Relaxed structures: Fm-3m TbAs(100) on Fm-3m NaCl(100)

8 cells of TbAs(100) on 9 of NaCl(100), with [010] along [011]; the film is strained by +1.1% and +1.1% in the plane and −0.1% along its normal. The learned potential PET-MAD placed the film on the substrate, for up to three pairs of terminations. DFT then relaxed up to 6 Å on each side of the interface, with the rest of the substrate held and the rest of the film rigid, and the same atoms of each slab alone.

The interface (32 As, 63 Cl, 63 Na and 32 Tb atoms), relaxed in r2SCAN+rVV10:
190
Lattice="11.7764 0 0 0 11.7764 0 0 0 43.2" pbc="T T F"
Cl 1.966 1.96 7.167
Cl 5.891 1.96 7.167
Cl 9.816 1.96 7.167
Cl 1.966 5.886 7.167
Cl 5.891 5.886 7.167
Cl 9.816 5.886 7.167
Cl 1.966 9.811 7.167
Cl 5.891 9.811 7.167
Cl 9.816 9.811 7.167
Na 0.003 -0.001 7.273
Na 3.929 -0.001 7.273
Na 7.854 -0.001 7.273
Na 0.003 3.925 7.273
Na 3.929 3.925 7.273
Na 7.854 3.925 7.273
Na 0.003 7.85 7.273
Na 3.929 7.85 7.273
Na 7.854 7.85 7.273
Cl 0.003 -0.001 10.012
Cl 3.928 -0.001 10.012
Cl 7.853 -0.001 10.012
Na 1.974 1.968 9.981
Na 5.899 1.968 9.981
Na 9.825 1.968 9.981
Cl 0.003 3.925 10.012
Cl 3.928 3.925 10.012
Cl 7.853 3.925 10.012
Na 1.974 5.893 9.981
Na 5.899 5.893 9.981
Na 9.825 5.893 9.981
Cl 0.003 7.85 10.012
Cl 3.928 7.85 10.012
Cl 7.853 7.85 10.012
Na 1.974 9.819 9.981
Na 5.899 9.819 9.981
Na 9.825 9.819 9.981
Na 0 0 12.779
Na 3.925 0 12.779
Na 7.851 0 12.779
Cl 1.963 1.963 12.779
Cl 5.888 1.963 12.779
Cl 9.814 1.963 12.779
Na 0 3.925 12.779
Na 3.925 3.925 12.779
Na 7.851 3.925 12.779
Cl 1.963 5.888 12.779
Cl 5.888 5.888 12.779
Cl 9.814 5.888 12.779
Na 0 7.851 12.779
Na 3.925 7.851 12.779
Na 7.851 7.851 12.779
Cl 1.963 9.814 12.779
Cl 5.888 9.814 12.779
Cl 9.814 9.814 12.779
Cl 0 0 15.555
Cl 3.925 0 15.555
Cl 7.851 0 15.555
Na 1.963 1.963 15.555
Na 5.888 1.963 15.555
Na 9.814 1.963 15.555
Cl 0 3.925 15.555
Cl 3.925 3.925 15.555
Cl 7.851 3.925 15.555
Na 1.963 5.888 15.555
Na 5.888 5.888 15.555
Na 9.814 5.888 15.555
Cl 0 7.851 15.555
Cl 3.925 7.851 15.555
Cl 7.851 7.851 15.555
Na 1.963 9.814 15.555
Na 5.888 9.814 15.555
Na 9.814 9.814 15.555
Na 0 0 18.33
Na 3.925 0 18.33
Na 7.851 0 18.33
Cl 1.963 1.963 18.33
Cl 5.888 1.963 18.33
Cl 9.814 1.963 18.33
Na 0 3.925 18.33
Na 3.925 3.925 18.33
Na 7.851 3.925 18.33
Cl 1.963 5.888 18.33
Cl 5.888 5.888 18.33
Cl 9.814 5.888 18.33
Na 0 7.851 18.33
Na 3.925 7.851 18.33
Na 7.851 7.851 18.33
Cl 1.963 9.814 18.33
Cl 5.888 9.814 18.33
Cl 9.814 9.814 18.33
Cl 3.907 0.021 21.113
Cl 7.871 0.021 21.113
Na 1.945 1.982 21.123
Na 9.833 1.983 21.123
Cl 0.001 3.927 21.071
Cl 3.985 3.927 21.13
Cl 7.793 3.927 21.13
Na 1.945 5.872 21.123
Na 9.832 5.871 21.123
Cl 3.907 7.833 21.112
Cl 7.871 7.834 21.113
Cl 0.001 7.911 21.13
Na 5.889 9.815 21.063
Cl 0.001 11.72 21.13
Na 5.889 1.918 21.155
Na 5.889 5.936 21.156
Na 2.01 9.815 21.157
Na 9.768 9.815 21.154
Cl 5.889 9.816 23.674
Cl 1.938 1.992 23.83
Cl 9.842 1.992 23.828
Cl 1.938 5.865 23.83
Cl 9.842 5.864 23.828
Na 3.976 3.928 23.862
Na 7.803 3.928 23.864
Na 0.001 7.903 23.863
Na 0.001 11.73 23.863
Na 3.909 0.021 23.969
Na 7.871 0.02 23.968
Na 3.909 7.835 23.969
Na 7.871 7.835 23.968
Na 0.002 3.928 24.051
Cl 5.891 1.855 24.161
Cl 5.891 6 24.159
Cl 2.075 9.816 24.155
Cl 9.705 9.816 24.165
As 5.9 9.818 27.225
As 2.959 0.983 27.259
Tb 5.9 1.012 27.331
As 8.841 0.983 27.259
As 0.012 3.93 27.275
As 5.9 3.93 27.284
Tb 5.9 6.849 27.332
As 2.959 6.878 27.26
As 8.841 6.877 27.259
As 0.012 9.818 27.284
Tb 2.93 9.818 27.333
Tb 8.869 9.818 27.33
Tb 0.012 0.998 27.464
Tb 2.943 3.93 27.464
Tb 8.856 3.93 27.463
Tb 0.012 6.862 27.464
As 0.012 0.987 30.236
Tb 2.977 0.965 30.188
As 5.9 0.984 30.203
Tb 8.823 0.965 30.188
Tb 0.012 3.93 30.211
As 2.955 3.93 30.236
Tb 5.9 3.93 30.195
As 8.845 3.93 30.236
As 0.012 6.873 30.236
Tb 2.977 6.895 30.188
As 5.9 6.876 30.203
Tb 8.824 6.895 30.188
Tb 0.012 9.818 30.195
As 2.958 9.818 30.203
Tb 5.9 9.818 30.161
As 8.843 9.818 30.203
Tb 0.013 0.985 33.117
As 2.955 0.986 33.087
Tb 5.901 0.985 33.117
As 8.843 0.986 33.087
As 0.011 3.93 33.087
Tb 2.957 3.929 33.117
As 5.899 3.93 33.087
Tb 8.845 3.929 33.117
Tb 0.013 6.873 33.117
As 2.955 6.874 33.087
Tb 5.901 6.873 33.117
As 8.843 6.874 33.087
As 0.011 9.818 33.087
Tb 2.957 9.817 33.117
As 5.899 9.818 33.087
Tb 8.845 9.817 33.117
Tb 2.953 0.986 35.898
Tb 8.841 0.986 35.898
Tb 0.009 3.93 35.898
Tb 5.897 3.93 35.898
Tb 2.953 6.875 35.898
Tb 8.841 6.875 35.898
Tb 0.009 9.819 35.898
Tb 5.897 9.819 35.898
As 0.011 0.987 36.038
As 5.9 0.987 36.038
As 2.955 3.931 36.038
As 8.844 3.931 36.038
As 0.011 6.875 36.038
As 5.9 6.875 36.038
As 2.955 9.819 36.038
As 8.844 9.819 36.038

The strained slab of Fm-3m TbAs(100) alone (32 As and 32 Tb atoms), relaxed in r2SCAN+rVV10:
64
Lattice="11.7764 0 0 0 11.7764 0 0 0 22.4" pbc="T T F"
As 2.953 0.98 6.818
As 8.841 0.98 6.818
As 0.009 3.924 6.818
As 5.897 3.924 6.818
As 2.953 6.868 6.818
As 8.841 6.868 6.818
As 0.009 9.812 6.818
As 5.897 9.812 6.818
Tb 0.007 0.98 6.962
Tb 5.895 0.98 6.962
Tb 2.951 3.924 6.962
Tb 8.839 3.924 6.962
Tb 0.007 6.868 6.962
Tb 5.895 6.868 6.962
Tb 2.951 9.812 6.962
Tb 8.839 9.812 6.962
Tb 2.954 0.978 9.737
Tb 8.842 0.978 9.737
Tb 0.01 3.922 9.737
Tb 5.898 3.922 9.737
Tb 2.954 6.866 9.737
Tb 8.842 6.866 9.737
Tb 0.01 9.81 9.737
Tb 5.898 9.81 9.737
As 0.009 0.979 9.776
As 5.897 0.979 9.776
As 2.953 3.923 9.776
As 8.842 3.923 9.776
As 0.009 6.867 9.776
As 5.897 6.867 9.776
As 2.953 9.811 9.776
As 8.842 9.811 9.776
As 2.953 0.975 12.631
As 8.841 0.975 12.631
As 0.009 3.92 12.631
As 5.897 3.92 12.631
As 2.953 6.864 12.631
As 8.841 6.864 12.631
As 0.009 9.808 12.631
As 5.897 9.808 12.631
Tb 0.011 0.975 12.661
Tb 5.899 0.975 12.661
Tb 2.955 3.919 12.661
Tb 8.843 3.919 12.661
Tb 0.011 6.863 12.661
Tb 5.899 6.863 12.661
Tb 2.955 9.807 12.661
Tb 8.843 9.807 12.661
Tb 2.951 0.976 15.442
Tb 8.839 0.976 15.442
Tb 0.007 3.92 15.442
Tb 5.895 3.92 15.442
Tb 2.951 6.864 15.442
Tb 8.839 6.864 15.442
Tb 0.007 9.809 15.442
Tb 5.895 9.809 15.442
As 0.01 0.976 15.582
As 5.898 0.976 15.582
As 2.954 3.921 15.582
As 8.842 3.921 15.582
As 0.01 6.865 15.582
As 5.898 6.865 15.582
As 2.954 9.809 15.582
As 8.842 9.809 15.582
